Relaxed structures from a DFT study of a free-standing 2.23 nm thick (110) film of Mo (Im-3m); 10 atomic layers

They can include metastable forms, forms that only their symmetry keeps from distorting, and reference structures, such as a clean host or a free molecule. Many lattices were held, and may come from another functional.

A film (10 Mo atoms), relaxed in PBEsol:
10
Lattice="2.7315 0 0 -0.9105 2.5753 0 0 0 35.1" pbc="T T F"
Mo 0.91 1.288 7.767
Mo 0 0 9.849
Mo 0.91 1.288 12.06
Mo 0 0 14.259
Mo 0.91 1.288 16.451
Mo 0 0 18.649
Mo 0.91 1.288 20.841
Mo 0 0 23.04
Mo 0.91 1.288 25.251
Mo 0 0 27.333

A film (10 Mo atoms), relaxed in r2SCAN:
10
Lattice="2.7315 0 0 -0.9105 2.5753 0 0 0 35.1" pbc="T T F"
Mo 0.91 1.288 7.61
Mo 0 0 9.731
Mo 0.91 1.288 11.976
Mo 0 0 14.21
Mo 0.91 1.288 16.436
Mo 0 0 18.664
Mo 0.91 1.288 20.89
Mo 0 0 23.124
Mo 0.91 1.288 25.369
Mo 0 0 27.49
